Relaxed structures from a DFT study of the reaction Si* + 2 BBr3(g) → [2 B in Si's place, with 2 Br adsorbed]* + SiBr4(g) at a top Si atom (originally bonded to 4 O) on amorphous SiO2 with 1.4 free OH per nm²

They can include metastable forms and reference structures, such as a clean host or a free molecule. Learned potentials proposed many of the starting structures, and made any amorphous part.

A slab (B2Br2H8O58Si28), relaxed in r2SCAN+rVV10 with the first 34 atoms held:
98
Lattice="12.0481 0 0 -0.1842 12.0409 0 0 0 30" pbc="T T F"
H 6.495 8.504 6
H 1.397 2.37 6.221
H 5.891 4.253 6.189
H 11.44 11.547 6.235
O 0.269 11.591 6.618
O 0.771 2.226 6.933
O 8.161 3.645 7.092
H 10.633 4.226 7.212
Si 6.606 3.958 7.436
Si 6.571 8.685 7.449
Si 0.771 0.764 7.654
O 7.192 10.182 7.744
H 2.94 4.14 7.884
Si 9.444 3.98 8.027
O 5.941 2.668 8.148
O 7.549 7.546 8.092
O 5.076 8.57 8.086
O 2.237 0.405 8.21
O 6.488 5.182 8.481
O 9.145 0.083 8.704
O 11.695 0.874 8.784
O 9.067 5.368 8.81
O 3.884 10.753 8.875
O 9.703 2.679 8.951
Si 7.654 6.183 8.968
Si 7.948 10.878 9.001
Si 3.326 0.06 9.346
Si 10.2 1.178 9.301
Si 4.285 9.267 9.312
O 8.806 9.659 9.647
O 2.968 8.441 9.835
O 6.863 11.426 10.101
O 5.329 9.28 10.562
O 2.308 11.819 10.685
Si 3.04 4.29 9.375
O 4.463 1.142 9.633
Si 5.359 2.46 9.62
O 3.082 5.882 9.556
O 4.417 3.698 10.024
O 1.82 3.65 10.239
O 6.688 2.325 10.526
O 7.344 6.4 10.546
Si 2.889 7.048 10.63
O 10.342 1.051 10.884
Si 9.116 9.449 11.263
O 1.467 6.92 11.354
O 9.064 3.199 11.596
O 11.725 3.178 11.643
Si 1.276 3.352 11.749
O 4.147 7.091 11.661
O 10.561 10.017 11.684
Si 7.046 11.529 11.702
Si 7.657 2.454 11.777
O 9 7.903 11.779
Si 10.419 2.309 11.921
Si 5.039 8.423 11.937
Si 7.661 6.978 12.023
Si 1.97 0.293 12.149
O 7.973 10.277 12.073
O 8.114 0.857 12.188
O 1.94 1.935 12.241
H 10.783 6.808 12.423
O 6.455 7.943 12.524
O 0.296 11.778 12.479
O 11.337 6.049 12.638
O 5.724 11.782 12.587
O 1.516 4.671 12.707
Si 0.895 6.205 12.699
O 4.222 9.383 12.912
O 6.812 3.018 12.989
Si 11.216 10.731 13.008
O 7.821 5.841 13.166
O 2.823 11.704 13.228
O 10.304 1.671 13.366
O -0.063 9.547 13.824
Si 9.086 0.616 13.925
O 1.327 7.225 13.907
Si 3.554 10.437 13.931
O 9.994 11.382 13.879
Si 5.958 11.991 14.246
O 7.55 11.655 14.395
Si 7.042 2.629 14.561
Si 1.082 8.688 14.593
O 2.439 9.569 14.722
O 5.901 1.474 14.804
O 8.463 1.904 14.815
Si 7.445 5.593 14.76
O 4.787 11.027 14.844
H 6.346 7.481 15.128
O 6.991 4.096 15.222
O 6.223 6.532 15.229
Br 8.775 8.739 15.393
O 8.855 5.866 15.547
B 9.561 6.979 15.772
O 0.607 8.458 16.13
O 10.829 6.942 16.217
B 11.661 7.86 16.798
Br 11.423 8.255 18.663

A slab (B2Br2H8O58Si28), relaxed in r2SCAN+rVV10 with the first 34 atoms held:
98
Lattice="12.0481 0 0 -0.1842 12.0409 0 0 0 30" pbc="T T F"
H 6.495 8.504 6
H 1.397 2.37 6.221
H 5.891 4.253 6.189
H 11.44 11.547 6.235
O 0.269 11.591 6.618
O 0.771 2.226 6.933
O 8.161 3.645 7.092
H 10.633 4.226 7.212
Si 6.606 3.958 7.436
Si 6.571 8.685 7.449
Si 0.771 0.764 7.654
O 7.192 10.182 7.744
H 2.94 4.14 7.884
Si 9.444 3.98 8.027
O 5.941 2.668 8.148
O 7.549 7.546 8.092
O 5.076 8.57 8.086
O 2.237 0.405 8.21
O 6.488 5.182 8.481
O 9.145 0.083 8.704
O 11.695 0.874 8.784
O 9.067 5.368 8.81
O 3.884 10.753 8.875
O 9.703 2.679 8.951
Si 7.654 6.183 8.968
Si 7.948 10.878 9.001
Si 3.326 0.06 9.346
Si 10.2 1.178 9.301
Si 4.285 9.267 9.312
O 8.806 9.659 9.647
O 2.968 8.441 9.835
O 6.863 11.426 10.101
O 5.329 9.28 10.562
O 2.308 11.819 10.685
Si 2.941 4.306 9.37
O 4.474 1.149 9.644
Si 5.32 2.516 9.628
O 2.988 5.893 9.595
O 4.309 3.708 9.993
O 1.711 3.663 10.234
O 7.331 6.406 10.534
O 6.553 2.647 10.658
Si 2.835 7.072 10.661
O 10.47 1.086 10.875
Si 9.112 9.486 11.293
O 1.41 6.939 11.406
O 9.114 3.254 11.52
O 4.086 7.138 11.711
Si 7.085 11.609 11.678
O 8.118 0.934 11.834
Si 7.696 2.503 11.761
Si 1.295 3.369 11.789
O 8.965 7.942 11.774
O 10.529 10.071 11.831
Si 10.404 2.32 11.91
O 11.732 3.22 11.878
Si 5.044 8.446 11.941
Si 7.674 6.976 12.002
O 7.958 10.317 12.079
Si 2.021 0.303 12.164
O 1.977 1.949 12.232
O 6.425 7.879 12.541
O 0.362 11.778 12.545
O 5.802 11.895 12.628
O 1.645 4.692 12.718
Si 1.035 6.234 12.823
O 4.309 9.448 12.934
O 7.855 5.801 13.11
O 11.493 6.139 13.055
Si 11.322 10.705 13.119
O 7.182 2.92 13.205
O 2.915 11.758 13.228
O 10.183 1.669 13.355
O 0.108 9.511 13.846
H 5.236 6.369 13.943
O 1.622 7.264 13.954
Si 3.675 10.518 13.956
B 10.606 6.042 14.098
O 10.258 11.409 14.171
Si 6.278 0.026 14.261
Si 9.319 0.577 14.251
H 10.682 4.08 14.28
O 7.715 11.731 14.286
O 5.595 5.718 14.548
Si 7.195 5.52 14.616
O 10.071 7.194 14.625
O 10.255 4.854 14.659
Si 1.268 8.708 14.658
Si 7.378 2.579 14.788
O 2.579 9.661 14.785
O 4.915 11.111 14.857
O 6.158 1.486 14.985
O 8.74 1.785 15.252
O 7.355 4.076 15.379
B 9.012 7.409 15.453
O 7.937 6.607 15.572
Br 8.992 9.045 16.478
Br 0.646 8.274 16.704

A slab (B2Br2H8O58Si28), relaxed in r2SCAN+rVV10 with the first 34 atoms held:
98
Lattice="12.0481 0 0 -0.1842 12.0409 0 0 0 30" pbc="T T F"
H 6.495 8.504 6
H 1.397 2.37 6.221
H 5.891 4.253 6.189
H 11.44 11.547 6.235
O 0.269 11.591 6.618
O 0.771 2.226 6.933
O 8.161 3.645 7.092
H 10.633 4.226 7.212
Si 6.606 3.958 7.436
Si 6.571 8.685 7.449
Si 0.771 0.764 7.654
O 7.192 10.182 7.744
H 2.94 4.14 7.884
Si 9.444 3.98 8.027
O 5.941 2.668 8.148
O 7.549 7.546 8.092
O 5.076 8.57 8.086
O 2.237 0.405 8.21
O 6.488 5.182 8.481
O 9.145 0.083 8.704
O 11.695 0.874 8.784
O 9.067 5.368 8.81
O 3.884 10.753 8.875
O 9.703 2.679 8.951
Si 7.654 6.183 8.968
Si 7.948 10.878 9.001
Si 3.326 0.06 9.346
Si 10.2 1.178 9.301
Si 4.285 9.267 9.312
O 8.806 9.659 9.647
O 2.968 8.441 9.835
O 6.863 11.426 10.101
O 5.329 9.28 10.562
O 2.308 11.819 10.685
Si 2.944 4.299 9.366
Si 5.326 2.52 9.631
O 2.953 5.886 9.605
O 4.474 1.154 9.651
O 4.321 3.719 9.992
O 1.721 3.612 10.205
O 7.354 6.414 10.54
O 6.574 2.657 10.65
Si 2.821 7.073 10.665
O 10.489 1.099 10.871
Si 9.122 9.504 11.289
O 1.397 6.933 11.43
O 9.155 3.255 11.537
Si 7.731 2.501 11.74
O 4.077 7.138 11.702
Si 7.091 11.615 11.674
O 8.135 0.931 11.809
Si 1.353 3.347 11.777
O 8.99 7.965 11.786
O 10.538 10.11 11.798
Si 10.448 2.317 11.927
O 11.791 3.198 11.913
Si 5.043 8.435 11.945
Si 7.686 7.013 12.003
O 7.97 10.331 12.082
Si 2.037 0.304 12.165
O 2.053 1.944 12.234
O 6.44 7.905 12.526
O 0.351 11.843 12.531
O 5.816 11.915 12.634
O 1.789 4.675 12.655
Si 1.133 6.183 12.854
O 4.314 9.444 12.944
O 7.871 5.85 13.114
Si 11.346 10.728 13.081
O 7.22 2.907 13.191
O 11.598 5.918 13.201
O 2.901 11.726 13.241
O 10.201 1.615 13.341
O 0.193 9.539 13.729
O 1.676 7.273 13.944
Si 3.682 10.504 13.973
O 10.276 11.362 14.186
Si 6.291 0.038 14.263
Si 9.348 0.548 14.251
B 11.125 5.266 14.292
O 7.726 11.723 14.299
O 9.84 4.934 14.491
Si 8.284 5.356 14.601
Si 1.287 8.722 14.61
Si 7.431 2.57 14.765
O 2.606 9.647 14.837
O 4.925 11.128 14.862
O 6.19 1.508 14.991
O 8.776 1.765 15.252
O 7.479 4.107 15.312
O 10.552 7.802 15.434
O 8.102 6.622 15.619
Br 0.318 4.643 15.674
H 9.661 7.534 15.722
O 0.662 8.45 16.09
B 11.454 8.058 16.403
H 7.733 6.43 16.485
Br 10.965 7.881 18.272

A slab (B2Br2H8O58Si28), relaxed in r2SCAN+rVV10 with the first 34 atoms held:
98
Lattice="12.0481 0 0 -0.1842 12.0409 0 0 0 30" pbc="T T F"
H 6.495 8.504 6
H 1.397 2.37 6.221
H 5.891 4.253 6.189
H 11.44 11.547 6.235
O 0.269 11.591 6.618
O 0.771 2.226 6.933
O 8.161 3.645 7.092
H 10.633 4.226 7.212
Si 6.606 3.958 7.436
Si 6.571 8.685 7.449
Si 0.771 0.764 7.654
O 7.192 10.182 7.744
H 2.94 4.14 7.884
Si 9.444 3.98 8.027
O 5.941 2.668 8.148
O 7.549 7.546 8.092
O 5.076 8.57 8.086
O 2.237 0.405 8.21
O 6.488 5.182 8.481
O 9.145 0.083 8.704
O 11.695 0.874 8.784
O 9.067 5.368 8.81
O 3.884 10.753 8.875
O 9.703 2.679 8.951
Si 7.654 6.183 8.968
Si 7.948 10.878 9.001
Si 3.326 0.06 9.346
Si 10.2 1.178 9.301
Si 4.285 9.267 9.312
O 8.806 9.659 9.647
O 2.968 8.441 9.835
O 6.863 11.426 10.101
O 5.329 9.28 10.562
O 2.308 11.819 10.685
Si 2.946 4.303 9.368
O 4.471 1.152 9.647
Si 5.319 2.517 9.625
O 2.979 5.891 9.578
O 4.318 3.715 9.993
O 1.728 3.649 10.236
O 7.342 6.398 10.539
O 6.563 2.638 10.641
Si 2.851 7.066 10.651
O 10.446 1.085 10.876
Si 9.126 9.484 11.289
O 1.431 6.941 11.408
O 9.112 3.249 11.542
O 4.113 7.116 11.678
Si 7.086 11.597 11.677
Si 7.693 2.503 11.755
O 11.741 3.2 11.841
Si 1.297 3.356 11.786
O 8.983 7.939 11.774
O 10.548 10.061 11.823
O 8.096 0.932 11.869
Si 10.409 2.318 11.925
Si 5.049 8.427 11.941
Si 7.673 6.995 11.998
O 7.987 10.328 12.08
Si 2.024 0.296 12.167
O 1.985 1.94 12.242
O 6.46 7.932 12.519
O 0.368 11.765 12.558
O 5.8 11.855 12.632
O 1.648 4.681 12.715
Si 1.04 6.221 12.807
O 4.288 9.424 12.926
O 11.491 6.159 13.011
O 7.84 5.83 13.133
Si 11.325 10.693 13.12
O 7.139 2.943 13.182
O 2.917 11.745 13.232
O 10.196 1.615 13.343
O 0.103 9.492 13.854
Si 3.671 10.495 13.949
O 1.612 7.236 13.966
B 10.663 5.998 14.086
Si 9.317 0.553 14.233
O 10.248 11.372 14.178
O 7.709 11.707 14.313
Si 6.089 12.035 14.26
O 10.454 4.734 14.544
O 5.635 5.927 14.526
Si 7.198 5.539 14.623
Si 7.359 2.562 14.747
O 10.137 7.135 14.672
Si 1.268 8.689 14.651
O 2.574 9.645 14.789
O 4.91 11.086 14.862
O 6.142 1.472 14.96
O 8.725 1.788 15.215
H 5.034 5.605 15.199
H 9.913 4.652 15.335
O 7.337 4.066 15.358
B 9.073 7.364 15.478
O 8.039 6.506 15.63
Br 8.993 9.02 16.456
Br 0.662 8.262 16.716

A slab (B2Br2H8O58Si28), relaxed in r2SCAN+rVV10 with the first 34 atoms held:
98
Lattice="12.0481 0 0 -0.1842 12.0409 0 0 0 30" pbc="T T F"
H 6.495 8.504 6
H 1.397 2.37 6.221
H 5.891 4.253 6.189
H 11.44 11.547 6.235
O 0.269 11.591 6.618
O 0.771 2.226 6.933
O 8.161 3.645 7.092
H 10.633 4.226 7.212
Si 6.606 3.958 7.436
Si 6.571 8.685 7.449
Si 0.771 0.764 7.654
O 7.192 10.182 7.744
H 2.94 4.14 7.884
Si 9.444 3.98 8.027
O 5.941 2.668 8.148
O 7.549 7.546 8.092
O 5.076 8.57 8.086
O 2.237 0.405 8.21
O 6.488 5.182 8.481
O 9.145 0.083 8.704
O 11.695 0.874 8.784
O 9.067 5.368 8.81
O 3.884 10.753 8.875
O 9.703 2.679 8.951
Si 7.654 6.183 8.968
Si 7.948 10.878 9.001
Si 3.326 0.06 9.346
Si 10.2 1.178 9.301
Si 4.285 9.267 9.312
O 8.806 9.659 9.647
O 2.968 8.441 9.835
O 6.863 11.426 10.101
O 5.329 9.28 10.562
O 2.308 11.819 10.685
Si 2.948 4.313 9.369
O 4.475 1.152 9.65
Si 5.323 2.519 9.629
O 2.99 5.899 9.601
O 4.315 3.714 9.992
O 1.72 3.662 10.228
O 7.343 6.419 10.533
O 6.563 2.663 10.654
Si 2.819 7.077 10.669
O 10.496 1.104 10.871
Si 9.126 9.507 11.293
O 1.382 6.906 11.405
O 9.143 3.266 11.522
Si 7.727 2.502 11.734
O 4.063 7.159 11.721
Si 7.099 11.623 11.672
O 8.147 0.937 11.782
Si 1.326 3.373 11.788
O 8.986 7.965 11.783
O 10.544 10.095 11.826
Si 10.436 2.333 11.913
O 11.766 3.228 11.89
Si 7.686 7.008 11.991
Si 5.046 8.445 11.954
O 7.973 10.335 12.084
Si 2.041 0.316 12.162
O 2.015 1.958 12.228
O 6.441 7.893 12.533
O 0.377 11.808 12.549
O 5.833 11.942 12.638
O 1.715 4.682 12.717
Si 1.104 6.218 12.86
O 4.347 9.475 12.952
O 7.898 5.817 13.072
Si 11.359 10.712 13.11
O 7.228 2.888 13.193
O 2.94 11.777 13.222
O 10.196 1.645 13.336
O 11.57 6.039 13.268
O 0.16 9.518 13.81
O 1.732 7.306 13.9
Si 3.701 10.547 13.963
O 10.298 11.395 14.19
Si 6.308 0.067 14.269
Si 9.365 0.568 14.256
O 7.744 11.75 14.291
B 11.1 5.648 14.492
Si 8.219 5.436 14.616
Si 1.328 8.721 14.642
O 9.814 5.261 14.733
Si 7.461 2.583 14.77
O 2.606 9.714 14.813
O 4.929 11.176 14.864
O 6.219 1.528 15.018
O 8.806 1.78 15.27
O 7.524 4.12 15.297
O -0.059 5.599 15.545
O 7.627 6.642 15.538
B 7.882 7.854 16.018
Br 9.659 8.587 15.953
O 0.812 8.359 16.127
H 0.546 7.436 16.216
H 11.578 5.217 16.326
Br 6.472 8.882 16.797

A slab (B2Br2H8O58Si28), relaxed in r2SCAN+rVV10 with the first 34 atoms held:
98
Lattice="12.0481 0 0 -0.1842 12.0409 0 0 0 30" pbc="T T F"
H 6.495 8.504 6
H 1.397 2.37 6.221
H 5.891 4.253 6.189
H 11.44 11.547 6.235
O 0.269 11.591 6.618
O 0.771 2.226 6.933
O 8.161 3.645 7.092
H 10.633 4.226 7.212
Si 6.606 3.958 7.436
Si 6.571 8.685 7.449
Si 0.771 0.764 7.654
O 7.192 10.182 7.744
H 2.94 4.14 7.884
Si 9.444 3.98 8.027
O 5.941 2.668 8.148
O 7.549 7.546 8.092
O 5.076 8.57 8.086
O 2.237 0.405 8.21
O 6.488 5.182 8.481
O 9.145 0.083 8.704
O 11.695 0.874 8.784
O 9.067 5.368 8.81
O 3.884 10.753 8.875
O 9.703 2.679 8.951
Si 7.654 6.183 8.968
Si 7.948 10.878 9.001
Si 3.326 0.06 9.346
Si 10.2 1.178 9.301
Si 4.285 9.267 9.312
O 8.806 9.659 9.647
O 2.968 8.441 9.835
O 6.863 11.426 10.101
O 5.329 9.28 10.562
O 2.308 11.819 10.685
Si 2.896 4.277 9.38
Si 5.315 2.534 9.619
O 2.907 5.864 9.639
O 4.483 1.149 9.66
O 4.276 3.698 9.999
O 1.668 3.559 10.207
O 6.627 2.758 10.53
O 7.348 6.459 10.522
Si 2.815 7.072 10.685
O 10.4 1.034 10.886
Si 9.193 9.543 11.262
O 1.415 6.891 11.497
Si 7.671 2.629 11.728
O 9.182 3.237 11.702
O 4.09 7.153 11.701
O 10.707 9.969 11.654
Si 7.133 11.668 11.677
Si 1.311 3.248 11.781
O 9 8.024 11.777
O 8.007 1.061 11.853
Si 5.054 8.449 11.949
Si 10.385 2.162 12.044
O 11.771 2.999 12
Si 7.701 7.074 11.967
O 8.167 10.498 12.094
Si 2.097 0.275 12.172
O 2.096 1.901 12.249
O 6.47 7.969 12.516
O 0.436 11.74 12.48
O 1.751 4.57 12.648
O 5.852 11.847 12.666
Si 1.181 6.08 12.898
Si 11.66 10.411 12.888
O 6.943 3.2 13.022
O 7.934 5.914 13.042
O 4.353 9.444 12.982
O 0.653 9.207 13.254
O 2.936 11.702 13.267
O 10.125 1.368 13.432
O 11.654 5.955 13.368
O 1.945 7.037 13.996
Si 3.743 10.511 14.011
O 10.803 10.737 14.221
Si 6.232 0.191 14.273
B 11.059 5.232 14.37
Si 1.507 8.537 14.463
O 7.657 11.984 14.507
Si 7.092 2.952 14.61
Si 8.171 5.648 14.625
Si 9.153 0.941 14.68
O 9.757 5.273 14.694
O 5.984 1.732 14.814
O 2.686 9.592 14.878
O 4.921 11.226 14.908
O 8.494 2.342 15.147
O 7.156 4.477 15.173
B 11.013 11.543 15.331
Br 0.104 4.039 15.463
H 8.436 7.677 15.544
O 7.848 6.92 15.56
O 10.15 0.278 15.755
H 0.804 10.995 15.814
O 0.124 11.641 16.02
Br 0.269 8.253 16.262

A slab (B2Br2H8O58Si28), relaxed in r2SCAN+rVV10 with the first 34 atoms held:
98
Lattice="12.0481 0 0 -0.1842 12.0409 0 0 0 30" pbc="T T F"
H 6.495 8.504 6
H 1.397 2.37 6.221
H 5.891 4.253 6.189
H 11.44 11.547 6.235
O 0.269 11.591 6.618
O 0.771 2.226 6.933
O 8.161 3.645 7.092
H 10.633 4.226 7.212
Si 6.606 3.958 7.436
Si 6.571 8.685 7.449
Si 0.771 0.764 7.654
O 7.192 10.182 7.744
H 2.94 4.14 7.884
Si 9.444 3.98 8.027
O 5.941 2.668 8.148
O 7.549 7.546 8.092
O 5.076 8.57 8.086
O 2.237 0.405 8.21
O 6.488 5.182 8.481
O 9.145 0.083 8.704
O 11.695 0.874 8.784
O 9.067 5.368 8.81
O 3.884 10.753 8.875
O 9.703 2.679 8.951
Si 7.654 6.183 8.968
Si 7.948 10.878 9.001
Si 3.326 0.06 9.346
Si 10.2 1.178 9.301
Si 4.285 9.267 9.312
O 8.806 9.659 9.647
O 2.968 8.441 9.835
O 6.863 11.426 10.101
O 5.329 9.28 10.562
O 2.308 11.819 10.685
Si 2.897 4.281 9.38
Si 5.315 2.536 9.621
O 2.917 5.867 9.641
O 4.484 1.151 9.659
O 4.276 3.701 9.997
O 1.673 3.564 10.212
O 7.356 6.462 10.524
O 6.611 2.778 10.552
Si 2.824 7.075 10.687
O 10.43 1.054 10.887
Si 9.213 9.547 11.251
O 1.43 6.891 11.505
O 10.749 9.95 11.579
Si 7.692 2.637 11.716
O 9.195 3.261 11.667
O 4.097 7.162 11.709
Si 7.151 11.683 11.67
O 8.042 1.072 11.804
Si 1.319 3.255 11.787
O 9.01 8.033 11.779
Si 5.068 8.453 11.949
Si 10.397 2.193 12.034
O 11.775 3.042 12.008
Si 7.718 7.079 11.966
O 8.194 10.515 12.087
Si 2.069 0.255 12.177
O 2.064 1.884 12.25
O 6.478 7.957 12.523
O 0.413 11.712 12.528
O 5.853 11.9 12.633
O 1.784 4.569 12.655
Si 1.215 6.083 12.909
Si 11.641 10.357 12.877
O 7.96 5.912 13.036
O 4.402 9.474 12.973
O 7.019 3.185 13.051
O 0.68 9.202 13.267
O 2.931 11.698 13.258
O 10.134 1.43 13.44
O 11.687 5.947 13.37
O 1.969 7.041 14.009
Si 3.761 10.524 14.001
O 10.658 10.485 14.137
Si 6.231 0.233 14.242
B 11.117 5.213 14.372
O 7.658 12.039 14.422
Si 1.544 8.551 14.48
Si 7.137 2.954 14.641
Si 8.25 5.627 14.601
Si 9.175 0.96 14.671
O 9.805 5.174 14.656
O 5.999 1.763 14.832
O 2.754 9.571 14.868
O 4.934 11.262 14.886
O 8.525 2.337 15.222
O 7.201 4.495 15.184
B 10.04 10.789 15.323
Br 0.198 4.112 15.522
O 8.161 6.97 15.502
O 10.07 0.079 15.673
H 9.602 8.948 15.815
H 7.335 7.203 15.93
O 9.497 9.852 16.127
Br 0.368 8.3 16.316

A slab (B2Br2H8O58Si28), relaxed in r2SCAN+rVV10 with the first 34 atoms held:
98
Lattice="12.0481 0 0 -0.1842 12.0409 0 0 0 30" pbc="T T F"
H 6.495 8.504 6
H 1.397 2.37 6.221
H 5.891 4.253 6.189
H 11.44 11.547 6.235
O 0.269 11.591 6.618
O 0.771 2.226 6.933
O 8.161 3.645 7.092
H 10.633 4.226 7.212
Si 6.606 3.958 7.436
Si 6.571 8.685 7.449
Si 0.771 0.764 7.654
O 7.192 10.182 7.744
H 2.94 4.14 7.884
Si 9.444 3.98 8.027
O 5.941 2.668 8.148
O 7.549 7.546 8.092
O 5.076 8.57 8.086
O 2.237 0.405 8.21
O 6.488 5.182 8.481
O 9.145 0.083 8.704
O 11.695 0.874 8.784
O 9.067 5.368 8.81
O 3.884 10.753 8.875
O 9.703 2.679 8.951
Si 7.654 6.183 8.968
Si 7.948 10.878 9.001
Si 3.326 0.06 9.346
Si 10.2 1.178 9.301
Si 4.285 9.267 9.312
O 8.806 9.659 9.647
O 2.968 8.441 9.835
O 6.863 11.426 10.101
O 5.329 9.28 10.562
O 2.308 11.819 10.685
Si 2.896 4.279 9.384
Si 5.314 2.534 9.617
O 2.905 5.864 9.649
O 4.483 1.15 9.66
O 4.279 3.7 10
O 1.671 3.555 10.212
O 6.631 2.752 10.522
O 7.346 6.456 10.521
Si 2.806 7.077 10.693
O 10.394 1.032 10.887
Si 9.191 9.544 11.266
O 1.405 6.892 11.501
Si 7.669 2.63 11.723
O 9.18 3.237 11.706
O 4.08 7.162 11.712
O 10.703 9.967 11.675
Si 7.126 11.67 11.676
Si 1.313 3.248 11.787
O 8.997 8.024 11.77
O 8.006 1.063 11.863
Si 5.056 8.45 11.948
Si 10.384 2.162 12.041
O 11.772 2.991 12.003
Si 7.703 7.072 11.964
O 8.161 10.5 12.096
Si 2.096 0.271 12.176
O 2.097 1.899 12.256
O 6.466 7.952 12.519
O 0.425 11.749 12.476
O 1.739 4.572 12.652
O 5.837 11.866 12.653
Si 1.164 6.085 12.907
Si 11.683 10.401 12.89
O 6.931 3.209 13.01
O 7.937 5.901 13.029
O 4.392 9.472 12.971
O 0.671 9.224 13.281
O 2.923 11.685 13.27
O 10.119 1.373 13.438
O 11.629 5.943 13.36
O 1.907 7.024 14.014
Si 3.735 10.494 14.016
O 10.799 10.76 14.222
Si 6.202 0.201 14.259
B 11.044 5.236 14.373
Si 1.499 8.529 14.517
O 7.629 11.997 14.498
Si 7.061 2.964 14.596
Si 8.169 5.648 14.612
Si 9.111 0.96 14.653
O 9.742 5.256 14.705
O 5.957 1.744 14.803
O 2.747 9.528 14.874
O 4.909 11.234 14.908
O 8.467 2.358 15.136
O 7.125 4.489 15.165
B 10.912 11.517 15.333
Br 0.1 4.057 15.479
O 7.958 6.974 15.503
O 10.096 0.279 15.753
O 0.598 8.281 15.83
H 7.114 7.108 15.938
H 0.445 9.044 16.397
Br 0.486 11.556 16.408
